Relaxed structures from a DFT study of interstitial H at the intrinsic stacking fault on (111) in ZnS (F-43m)

They can include metastable forms and reference structures, such as a clean host or a free molecule. Learned potentials proposed many of the starting structures, and made any amorphous part.

A guest at one site (HS96Zn96, charge +1), relaxed in r2SCAN:
193
Lattice="11.4345 -6.6017 0 0 13.2034 0 0 0 24.9151" pbc="T T T"
Zn 9.529 -3.3 -0.001
Zn 5.716 3.301 -0.002
Zn 1.906 9.904 -0.001
S 11.433 -6.602 2.327
S 5.715 -3.301 2.326
S 9.527 -3.301 2.328
S 3.809 0 2.326
S 7.621 0 2.326
S 11.433 -0.001 2.326
S 1.904 3.3 2.326
S 5.715 3.301 2.328
S 9.527 3.301 2.326
S 3.81 6.601 2.326
S 7.621 6.602 2.326
S 1.904 9.903 2.328
Zn 7.62 -4.401 3.098
Zn 11.433 -4.402 3.1
Zn 1.904 -1.1 3.1
Zn 5.715 -1.1 3.099
Zn 9.526 -1.1 3.098
Zn 3.809 2.2 3.1
Zn 7.622 2.201 3.099
Zn 11.433 2.2 3.098
Zn 1.904 5.501 3.099
Zn 5.716 5.502 3.099
Zn 9.527 5.501 3.099
Zn 3.81 8.801 3.098
S 11.431 -4.403 5.436
S 5.713 -1.101 5.435
S 9.524 -1.101 5.433
S 3.808 2.199 5.436
S 7.621 2.2 5.434
S 11.431 2.197 5.433
S 1.903 5.5 5.435
S 5.715 5.501 5.434
S 9.525 5.5 5.435
S 3.808 8.8 5.433
S 7.618 8.802 5.433
S 1.902 12.102 5.436
Zn 7.619 -2.201 6.201
Zn 11.429 -2.2 6.198
Zn 1.902 1.099 6.202
Zn 5.716 1.101 6.2
Zn 9.525 1.099 6.202
Zn 3.81 4.401 6.2
Zn 7.619 4.4 6.203
Zn 11.431 4.397 6.197
Zn 1.902 7.7 6.201
Zn 5.713 7.701 6.202
Zn 9.522 7.702 6.197
Zn 3.808 11 6.198
S 7.618 -2.202 8.542
S 11.425 -2.199 8.539
S 1.902 1.099 8.548
S 5.718 1.102 8.541
S 9.525 1.097 8.542
S 3.812 4.403 8.54
S 7.616 4.398 8.544
S 11.428 4.392 8.539
S 1.901 7.7 8.542
S 5.712 7.701 8.542
S 9.517 7.703 8.539
S 3.807 10.996 8.539
Zn 9.523 -3.301 9.311
Zn 3.819 -0.008 9.293
Zn 7.621 -0.003 9.311
Zn 11.431 0 9.312
Zn 1.901 3.313 9.293
Zn 5.712 3.299 9.319
Zn 9.52 3.296 9.31
Zn 3.807 6.603 9.311
Zn 7.613 6.598 9.31
Zn 11.419 6.594 9.28
Zn 1.902 9.899 9.311
Zn 5.715 9.9 9.312
S 3.821 -0.011 11.647
S 1.9 3.316 11.647
S 11.392 6.578 11.642
S 9.523 -3.303 11.662
S 7.623 -0.008 11.659
S 11.432 -0.001 11.659
S 5.706 3.295 11.671
S 9.513 3.292 11.659
S 3.804 6.606 11.659
S 7.607 6.594 11.659
S 1.901 9.9 11.662
S 5.715 9.902 11.659
Zn 1.866 1.078 12.232
Zn 7.617 -2.203 12.441
Zn 11.424 -2.197 12.43
Zn 5.731 1.093 12.437
Zn 9.526 1.092 12.433
Zn 3.811 4.418 12.437
Zn 7.614 4.397 12.441
Zn 11.421 4.38 12.41
Zn 1.899 7.699 12.441
Zn 5.708 7.705 12.433
Zn 9.502 7.702 12.41
Zn 3.809 10.994 12.43
H 3.24 1.872 14.202
S 2.147 1.241 14.674
S 9.506 -5.476 14.77
S 7.625 -2.2 14.785
S 11.415 -2.182 14.779
S 5.751 1.098 14.792
S 9.536 1.094 14.777
S 3.826 4.432 14.792
S 7.63 4.406 14.786
S 1.906 7.704 14.785
S 5.715 7.713 14.777
S 0.01 10.972 14.77
S 3.817 10.978 14.779
Zn 5.734 -3.307 15.58
Zn 9.523 -3.272 15.597
Zn 3.947 -0.106 15.649
Zn 7.653 -0.009 15.581
Zn 5.73 3.309 15.584
Zn 9.508 3.266 15.573
Zn 1.881 3.472 15.649
Zn 0.003 6.62 15.58
Zn 3.818 6.633 15.581
Zn 7.582 6.602 15.573
Zn 1.927 9.884 15.597
Zn 10.998 6.35 15.746
S 5.719 -3.298 17.906
S 9.521 -3.293 17.912
S 0.012 0.007 17.937
S 3.82 -0.001 17.935
S 7.628 0.004 17.907
S 1.908 3.31 17.935
S 5.724 3.306 17.907
S 9.534 3.307 17.902
S 0.003 6.603 17.906
S 3.817 6.606 17.907
S 7.63 6.605 17.902
S 1.908 9.894 17.912
Zn 11.419 -4.367 18.707
Zn 5.739 -1.107 18.712
Zn 9.531 -1.09 18.702
Zn 3.829 2.212 18.703
Zn 7.628 2.202 18.696
Zn 11.431 2.196 18.7
Zn 1.91 5.525 18.712
Zn 5.72 5.506 18.696
Zn 9.509 5.491 18.73
Zn 3.821 8.8 18.702
Zn 7.617 8.803 18.7
Zn 1.927 12.074 18.707
S 7.623 -4.4 21.022
S 1.906 -1.099 21.024
S 5.721 -1.099 21.03
S 9.531 -1.099 21.024
S 0.001 2.201 21.024
S 3.815 2.203 21.023
S 7.626 2.203 21.019
S 1.908 5.506 21.03
S 5.72 5.504 21.019
S 9.529 5.502 21.036
S 0 8.803 21.022
S 3.813 8.805 21.024
Zn 9.526 -5.495 21.811
Zn 3.815 -2.2 21.809
Zn 7.627 -2.201 21.81
Zn 1.91 1.103 21.807
Zn 5.722 1.103 21.808
Zn 9.529 1.101 21.808
Zn 0.001 4.405 21.809
Zn 3.815 4.405 21.808
Zn 7.618 4.399 21.811
Zn 1.907 7.707 21.81
Zn 5.718 7.703 21.808
Zn 0.003 10.999 21.811
S 9.529 -5.5 24.135
S 3.811 -2.199 24.134
S 7.624 -2.2 24.135
S 1.906 1.101 24.131
S 5.717 1.102 24.133
S 9.528 1.101 24.133
S 0 4.401 24.134
S 3.812 4.402 24.133
S 7.622 4.401 24.135
S 1.905 7.704 24.135
S 5.717 7.703 24.133
S 0 11.004 24.135
Zn 5.717 -3.3 24.911
Zn 0 0.001 24.912
Zn 3.812 0.001 24.911
Zn 7.623 0.001 24.911
Zn 1.906 3.302 24.911
Zn 9.528 3.301 24.912
Zn 0 6.602 24.911
Zn 3.811 6.602 24.911
Zn 7.622 6.603 24.912

A guest at one site (HS96Zn96, charge +1), relaxed in r2SCAN:
193
Lattice="11.4345 -6.6017 0 0 13.2034 0 0 0 24.9151" pbc="T T T"
Zn 5.719 -3.302 -0.002
Zn 9.535 -3.304 0
Zn 7.625 0 -0.002
Zn 5.72 3.302 -0.002
Zn 1.906 9.9 -0.002
S 5.715 -3.299 2.327
S 9.53 -3.301 2.328
S 0 0 2.325
S 3.81 0.001 2.326
S 7.621 0.001 2.327
S 1.906 3.301 2.325
S 5.716 3.303 2.327
S 9.527 3.301 2.325
S -0.001 6.601 2.324
S 3.811 6.603 2.325
S 7.623 6.603 2.324
S 1.904 9.903 2.327
Zn 7.621 -4.4 3.097
Zn 1.905 -1.1 3.1
Zn 5.715 -1.099 3.101
Zn 9.527 -1.099 3.097
Zn 0.001 2.2 3.099
Zn 3.811 2.201 3.1
Zn 7.621 2.202 3.1
Zn 11.432 2.2 3.097
Zn 1.905 5.503 3.098
Zn 5.717 5.504 3.097
Zn 9.528 5.502 3.098
Zn 3.81 8.804 3.1
S 7.617 -4.397 5.431
S 11.432 -4.399 5.434
S 1.902 -1.098 5.436
S 5.712 -1.097 5.437
S 9.522 -1.096 5.431
S 3.808 2.203 5.436
S 7.617 2.203 5.436
S 11.43 2.2 5.432
S 1.903 5.504 5.433
S 5.716 5.506 5.432
S 9.525 5.503 5.433
S 3.807 8.807 5.436
Zn 9.522 -5.498 6.194
Zn 3.807 -2.197 6.205
Zn 7.619 -2.198 6.201
Zn 11.428 -2.196 6.194
Zn 1.902 1.103 6.202
Zn 5.713 1.103 6.205
Zn 9.523 1.103 6.201
Zn 3.811 4.406 6.196
Zn 7.619 4.404 6.202
Zn 11.43 4.4 6.197
Zn 1.902 7.705 6.202
Zn 5.712 7.706 6.201
S 3.805 -2.195 8.549
S 7.616 -2.196 8.541
S 11.42 -2.19 8.532
S 1.896 1.107 8.546
S 5.71 1.103 8.549
S 9.52 1.105 8.541
S 3.812 4.409 8.536
S 7.615 4.404 8.542
S 11.429 4.397 8.536
S 1.9 7.708 8.542
S 5.709 7.708 8.541
S 9.513 7.71 8.532
Zn 5.714 -3.298 9.311
Zn 9.521 -3.296 9.309
Zn 3.804 0.005 9.308
Zn 7.619 0.002 9.311
Zn 11.427 0.009 9.308
Zn 1.897 3.323 9.281
Zn 5.712 3.305 9.315
Zn 9.52 3.305 9.311
Zn 3.804 6.608 9.311
Zn 7.612 6.604 9.308
Zn 11.412 6.599 9.281
Zn 1.9 9.906 9.315
S 1.893 3.343 11.63
S 11.392 6.592 11.63
S 5.716 -3.297 11.661
S 9.522 -3.297 11.659
S 3.793 0.011 11.677
S 7.619 -0.001 11.661
S 11.428 0.016 11.654
S 5.71 3.3 11.668
S 9.52 3.307 11.658
S 3.802 6.607 11.658
S 7.606 6.6 11.654
S 1.903 9.909 11.668
Zn 1.858 1.128 12.262
Zn 3.814 -2.2 12.413
Zn 7.621 -2.199 12.439
Zn 11.415 -2.177 12.426
Zn 5.718 1.098 12.413
Zn 9.524 1.11 12.428
Zn 3.81 4.41 12.43
Zn 7.618 4.405 12.439
Zn 11.426 4.399 12.43
Zn 1.9 7.705 12.439
Zn 5.707 7.702 12.428
Zn 9.499 7.707 12.426
S 1.61 1.271 14.664
S 7.615 -2.196 14.786
S 11.401 -2.166 14.775
S 5.769 1.116 14.781
S 9.55 1.119 14.773
S 3.816 4.4 14.779
S 7.622 4.395 14.783
S 1.911 7.707 14.783
S 5.712 7.674 14.773
S 9.483 7.714 14.775
S 0.004 11 14.779
S 3.824 10.95 14.781
H 2.724 0.629 15.049
Zn 9.516 -3.293 15.58
Zn 7.702 0 15.576
Zn 5.721 3.327 15.599
Zn 9.524 3.304 15.576
Zn 1.884 3.46 15.614
Zn 11.287 6.541 15.614
Zn 0.005 6.628 15.577
Zn 3.806 6.605 15.576
Zn 7.603 6.585 15.577
Zn 5.757 9.834 15.576
Zn 1.885 9.887 15.599
Zn 4.427 -0.355 15.83
S 5.727 -3.306 17.906
S 9.533 -3.303 17.903
S 0.006 -0.004 17.912
S 7.633 -0.005 17.906
S 1.912 3.297 17.912
S 5.735 3.304 17.912
S 9.538 3.299 17.903
S 0.007 6.597 17.904
S 3.818 6.595 17.903
S 7.63 6.598 17.904
S 1.912 9.886 17.912
S 3.834 -0.013 17.969
Zn 11.431 -4.399 18.697
Zn 9.542 -1.106 18.698
Zn 3.836 2.233 18.701
Zn 7.641 2.197 18.699
Zn 11.432 2.19 18.701
Zn 1.912 5.509 18.704
Zn 5.726 5.509 18.701
Zn 9.526 5.493 18.704
Zn 3.824 8.789 18.699
Zn 7.635 8.793 18.698
Zn 1.89 12.066 18.701
Zn 5.77 -1.13 18.76
S 7.629 -4.405 21.021
S 1.911 -1.103 21.019
S 9.536 -1.103 21.021
S 0.005 2.198 21.017
S 3.817 2.198 21.019
S 7.63 2.198 21.02
S 1.911 5.499 21.023
S 5.723 5.5 21.022
S 9.534 5.498 21.023
S 0.004 8.799 21.022
S 3.817 8.798 21.02
S 5.731 -1.108 21.057
Zn 9.534 -5.505 21.806
Zn 7.644 -2.212 21.821
Zn 1.908 1.099 21.805
Zn 5.726 1.106 21.812
Zn 9.534 1.097 21.808
Zn 0.006 4.399 21.806
Zn 3.818 4.401 21.807
Zn 7.627 4.399 21.806
Zn 1.91 7.7 21.806
Zn 5.723 7.699 21.808
Zn 0.003 10.998 21.807
Zn 3.811 10.993 21.812
S 9.533 -5.503 24.131
S 7.629 -2.204 24.142
S 1.908 1.099 24.129
S 5.719 1.101 24.135
S 9.531 1.099 24.132
S 0.003 4.399 24.131
S 3.814 4.4 24.132
S 7.625 4.4 24.131
S 1.908 7.701 24.131
S 5.72 7.701 24.132
S 0.003 11.001 24.132
S 3.812 11.001 24.135
Zn 0.003 -0.002 24.91
Zn 3.813 -0.001 24.912
Zn 1.909 3.3 24.91
Zn 9.53 3.3 24.911
Zn 0.002 6.6 24.909
Zn 3.814 6.601 24.911
Zn 7.626 6.601 24.909

A guest at one site (HS96Zn96, charge +1), relaxed in r2SCAN:
193
Lattice="11.4345 -6.6017 0 0 13.2034 0 0 0 24.9151" pbc="T T T"
Zn 9.521 -3.296 0.007
Zn 7.635 -0.003 0
Zn 11.431 0.014 0
Zn 5.723 3.306 0.007
Zn 9.518 3.292 0
Zn 3.814 6.615 0
Zn 7.61 6.599 0
Zn 1.905 9.895 0.007
Zn 5.726 9.894 0
Zn 3.942 -0.075 0.083
Zn 1.905 3.453 0.084
Zn 11.302 6.527 0.084
S 5.718 -3.301 2.326
S 9.527 -3.299 2.328
S 7.624 0 2.326
S 5.718 3.302 2.328
S 9.526 3.301 2.326
S 0 6.604 2.326
S 3.81 6.604 2.326
S 7.621 6.601 2.326
S 1.905 9.902 2.328
S 3.825 -0.007 2.381
S 1.905 3.318 2.381
S 11.42 6.594 2.382
Zn 11.419 -4.392 3.137
Zn 5.742 -1.114 3.142
Zn 9.53 -1.097 3.115
Zn 3.826 2.21 3.137
Zn 7.624 2.198 3.115
Zn 11.43 2.202 3.115
Zn 1.905 5.531 3.142
Zn 5.715 5.505 3.115
Zn 9.503 5.488 3.142
Zn 3.814 8.803 3.115
Zn 7.621 8.8 3.115
Zn 1.905 12.086 3.137
S 7.623 -4.402 5.44
S 9.53 -1.1 5.44
S 7.622 2.2 5.44
S 11.433 2.203 5.44
S 5.715 5.502 5.44
S 3.811 8.804 5.44
S 11.432 -4.399 5.456
S 5.724 -1.104 5.458
S 3.813 2.202 5.456
S 1.905 5.51 5.459
S 9.521 5.498 5.459
S 1.905 12.102 5.456
Zn 3.814 -2.203 6.229
Zn 7.631 -2.205 6.229
Zn 11.432 -2.196 6.229
Zn 1.905 1.101 6.23
Zn 5.721 1.1 6.229
Zn 9.528 1.101 6.221
Zn 3.812 4.406 6.229
Zn 7.614 4.397 6.229
Zn 11.431 4.399 6.229
Zn 1.905 7.712 6.229
Zn 5.717 7.703 6.221
Zn 9.524 7.702 6.229
S 9.528 1.101 8.548
S 5.717 7.703 8.548
S 9.527 -5.501 8.556
S 3.811 -2.201 8.556
S 7.625 -2.201 8.555
S 1.905 1.101 8.557
S 5.717 1.101 8.556
S -0.001 4.403 8.556
S 3.811 4.403 8.556
S 7.619 4.4 8.555
S 11.433 4.401 8.556
S 1.905 7.706 8.555
Zn 11.433 -6.601 9.333
Zn 5.718 -3.302 9.331
Zn 9.529 -3.301 9.336
Zn 3.812 0 9.333
Zn 7.624 0 9.331
Zn 11.433 0.002 9.331
Zn 1.905 3.303 9.333
Zn 5.715 3.301 9.336
Zn 9.527 3.3 9.331
Zn 3.812 6.604 9.331
Zn 7.621 6.602 9.331
Zn 1.905 9.905 9.336
S 5.716 -3.301 11.667
S 9.528 -3.3 11.671
S -0.001 0.001 11.67
S 3.811 0.001 11.67
S 7.623 0.002 11.667
S 11.433 0.001 11.667
S 1.905 3.302 11.67
S 5.717 3.302 11.671
S 9.529 3.3 11.667
S 3.812 6.603 11.667
S 7.622 6.604 11.667
S 1.905 9.903 11.671
Zn 9.527 -5.501 12.443
Zn 3.812 -2.2 12.443
Zn 7.62 -2.198 12.44
Zn 1.905 1.101 12.443
Zn 5.718 1.1 12.443
Zn 9.528 1.101 12.445
Zn -0.001 4.403 12.443
Zn 3.811 4.403 12.443
Zn 7.625 4.403 12.44
Zn 11.433 4.401 12.443
Zn 1.905 7.7 12.44
Zn 5.717 7.703 12.445
S 9.527 -5.5 14.785
S 3.811 -2.201 14.785
S 7.615 -2.195 14.78
S 11.433 -2.199 14.785
S 1.905 1.101 14.786
S 5.718 1.102 14.785
S 9.528 1.101 14.786
S 3.812 4.402 14.785
S 7.63 4.406 14.78
S 1.905 7.694 14.78
S 5.717 7.703 14.786
S 0 11.002 14.785
Zn 9.519 -3.295 15.534
Zn 3.813 0 15.543
Zn 1.905 3.304 15.543
Zn 5.725 3.307 15.534
Zn 11.432 6.601 15.543
Zn 1.905 9.893 15.534
Zn 7.623 0.002 15.553
Zn 11.432 0.001 15.553
Zn 9.529 3.3 15.553
Zn 3.813 6.602 15.553
Zn 7.621 6.604 15.553
Zn 5.716 9.902 15.553
S 9.501 -3.284 17.876
S 0 0.001 17.892
S 3.81 0.001 17.892
S 7.621 0.004 17.895
S 11.431 -0.002 17.895
S 1.905 3.301 17.892
S 5.744 3.317 17.876
S 9.532 3.301 17.895
S 3.813 6.6 17.895
S 7.624 6.606 17.895
S 1.905 9.872 17.876
S 5.713 9.903 17.895
Zn 11.394 -4.377 18.595
Zn 3.851 2.225 18.595
Zn 1.905 12.057 18.595
Zn 5.722 -1.103 18.655
Zn 9.525 -1.091 18.668
Zn 7.631 2.2 18.668
Zn 11.428 2.195 18.668
Zn 1.905 5.508 18.655
Zn 5.719 5.51 18.668
Zn 9.523 5.499 18.655
Zn 3.817 8.796 18.668
Zn 7.614 8.801 18.668
S 7.624 -4.402 21.009
S 11.392 -4.376 20.971
S 5.729 -1.107 20.999
S 9.531 -1.1 21.009
Zn 1.905 1.101 21.03
S 3.853 2.225 20.971
S 7.62 2.199 21.009
S 11.433 2.204 21.009
S 1.905 5.517 20.999
S 5.714 5.501 21.009
S 9.515 5.495 20.999
S 3.812 8.806 21.009
S 1.905 12.055 20.971
Zn 3.85 -2.207 21.788
Zn 7.634 -2.207 21.793
Zn 5.742 1.071 21.788
Zn 9.528 1.101 21.788
Zn 0.013 4.439 21.788
Zn 3.797 4.439 21.788
Zn 7.61 4.395 21.793
Zn 11.395 4.395 21.788
Zn 1.905 7.717 21.793
Zn 5.717 7.703 21.788
Zn 9.503 7.672 21.788
H 1.904 1.101 23.148
S 9.522 -5.497 24.122
S 7.623 -2.2 24.125
S 11.428 -2.196 24.122
S 5.723 1.104 24.121
S 9.528 1.101 24.121
S 3.817 4.405 24.122
S 7.622 4.402 24.125
S 1.905 7.703 24.125
S 5.717 7.703 24.121
S -0.001 10.997 24.122
S 3.811 10.997 24.121
S 1.905 1.101 24.491

A guest at one site (HS96Zn96, charge +1), relaxed in r2SCAN:
193
Lattice="11.4345 -6.6017 0 0 13.2034 0 0 0 24.9151" pbc="T T T"
Zn 5.732 -3.31 0.002
Zn 9.519 -3.276 0.018
Zn 7.647 -0.009 0.001
Zn 5.725 3.306 0.006
Zn -0.001 6.619 0.002
Zn 3.815 6.628 0.001
Zn 1.922 9.883 0.018
Zn 3.944 -0.109 0.076
Zn 1.877 3.47 0.076
Zn 11.004 6.354 0.169
S 5.718 -3.3 2.328
S 9.52 -3.295 2.334
S 7.626 0.002 2.328
S 5.722 3.304 2.329
S 9.532 3.305 2.324
S 0.001 6.602 2.328
S 3.815 6.604 2.328
S 7.628 6.603 2.324
S 1.906 9.893 2.334
S 0.009 0.005 2.363
S 3.819 -0.003 2.361
S 1.906 3.309 2.361
Zn 11.417 -4.368 3.131
Zn 5.738 -1.109 3.136
Zn 9.529 -1.091 3.123
Zn 3.828 2.21 3.127
Zn 7.626 2.2 3.118
Zn 11.429 2.195 3.122
Zn 1.908 5.524 3.136
Zn 5.718 5.504 3.118
Zn 3.82 8.798 3.123
Zn 7.616 8.801 3.122
Zn 1.925 12.072 3.131
Zn 9.506 5.489 3.153
S 7.622 -4.401 5.444
S 1.905 -1.1 5.447
S 9.53 -1.1 5.445
S -0.001 2.2 5.447
S 3.814 2.202 5.446
S 7.625 2.201 5.441
S 5.718 5.503 5.441
S -0.001 8.802 5.444
S 3.812 8.803 5.445
S 5.721 -1.101 5.453
S 1.907 5.505 5.453
S 9.528 5.501 5.459
Zn 9.525 -5.497 6.234
Zn 3.814 -2.202 6.231
Zn 7.627 -2.202 6.232
Zn 1.909 1.102 6.23
Zn 5.721 1.102 6.23
Zn 9.528 1.1 6.229
Zn 0 4.404 6.231
Zn 3.814 4.404 6.23
Zn 7.616 4.398 6.233
Zn 1.906 7.706 6.232
Zn 5.717 7.702 6.229
Zn 0.002 10.998 6.234
S 9.528 -5.501 8.557
S 3.811 -2.2 8.555
S 7.623 -2.201 8.556
S 1.905 1.1 8.553
S 5.717 1.101 8.554
S 9.528 1.1 8.554
S 0 4.401 8.555
S 3.812 4.401 8.554
S 7.622 4.401 8.556
S 1.905 7.703 8.556
S 5.717 7.702 8.554
S 0 11.003 8.557
Zn 5.717 -3.301 9.338
Zn 9.529 -3.3 9.34
Zn 0 0 9.338
Zn 3.812 0.001 9.337
Zn 7.623 0 9.338
Zn 1.906 3.301 9.337
Zn 5.716 3.301 9.34
Zn 9.528 3.3 9.338
Zn -0.001 6.602 9.338
Zn 3.811 6.602 9.338
Zn 7.621 6.602 9.338
Zn 1.906 9.903 9.34
S 11.433 -6.602 11.672
S 9.527 -3.301 11.673
S 3.81 0 11.671
S 7.622 0 11.671
S 11.433 0 11.671
S 1.904 3.3 11.671
S 5.716 3.301 11.673
S 9.528 3.3 11.671
S 3.81 6.601 11.671
S 7.621 6.602 11.671
S 1.904 9.902 11.673
S 5.715 9.902 11.671
Zn 7.62 -2.2 12.45
Zn 11.433 -2.201 12.45
Zn 3.81 4.401 12.45
Zn 7.623 4.401 12.449
Zn 1.904 7.7 12.45
Zn 3.81 -2.201 12.45
Zn 1.904 1.1 12.45
Zn 5.716 1.1 12.45
Zn 9.527 1.1 12.451
Zn 11.433 4.401 12.45
Zn 5.715 7.702 12.451
Zn 9.527 7.701 12.45
S 7.618 -2.2 14.788
S 11.431 -2.201 14.788
S 1.903 1.099 14.789
S 5.715 1.1 14.789
S 9.526 1.099 14.79
S 3.81 4.4 14.788
S 7.624 4.402 14.787
S 11.432 4.4 14.789
S 1.903 7.698 14.788
S 5.714 7.701 14.79
S 9.526 7.701 14.789
S 3.809 11.001 14.789
Zn 9.523 -3.3 15.552
Zn 3.81 -0.002 15.554
Zn 7.62 0 15.559
Zn 11.431 -0.001 15.559
Zn 1.903 3.301 15.554
Zn 5.718 3.302 15.551
Zn 9.527 3.299 15.558
Zn 3.809 6.6 15.559
Zn 7.62 6.602 15.558
Zn 11.431 6.6 15.554
Zn 1.903 9.898 15.552
Zn 5.714 9.901 15.559
S 9.517 -3.298 17.891
S 3.809 -0.002 17.896
S 7.618 0 17.899
S 11.43 -0.003 17.899
S 1.902 3.301 17.896
S 5.723 3.305 17.89
S 9.526 3.298 17.898
S 3.808 6.599 17.899
S 7.619 6.602 17.898
S 11.43 6.6 17.897
S 1.902 9.892 17.891
S 5.712 9.901 17.899
Zn 11.421 -4.396 18.637
Zn 3.82 2.206 18.633
Zn 1.903 12.09 18.637
Zn 5.715 -1.103 18.662
Zn 9.524 -1.1 18.664
Zn 7.621 2.199 18.664
Zn 11.43 2.196 18.663
Zn 1.902 5.502 18.662
Zn 5.714 5.502 18.664
Zn 9.522 5.498 18.654
Zn 3.809 8.798 18.663
Zn 7.616 8.802 18.663
S 11.403 -4.388 20.991
S 5.716 -1.105 21.008
S 9.522 -1.102 21.007
S 3.817 2.204 20.985
S 7.618 2.199 21.009
S 11.43 2.195 21.008
S 1.901 5.504 21.008
S 5.713 5.499 21.009
S 9.515 5.494 21.002
S 3.806 8.798 21.007
S 7.615 8.802 21.008
S 1.901 12.07 20.991
Zn 1.868 1.079 21.582
Zn 7.623 -2.203 21.783
Zn 11.431 -2.185 21.775
Zn 5.724 1.088 21.775
Zn 9.522 1.097 21.775
Zn 3.804 4.414 21.775
Zn 7.61 4.394 21.783
Zn 11.412 4.394 21.75
Zn 1.903 7.704 21.783
Zn 5.711 7.699 21.775
Zn 9.511 7.687 21.75
Zn 3.823 10.993 21.774
H 3.208 1.852 23.56
S 2.117 1.222 24.039
S 9.504 -5.48 24.108
S 7.622 -2.202 24.123
S 11.412 -2.184 24.119
S 5.743 1.097 24.128
S 9.532 1.093 24.115
S 3.821 4.426 24.128
S 7.625 4.403 24.124
S 1.904 7.703 24.123
S 5.712 7.709 24.115
S 0.006 10.971 24.108
S 3.814 10.976 24.119
Zn 9.505 3.266 24.91
Zn 7.581 6.6 24.91
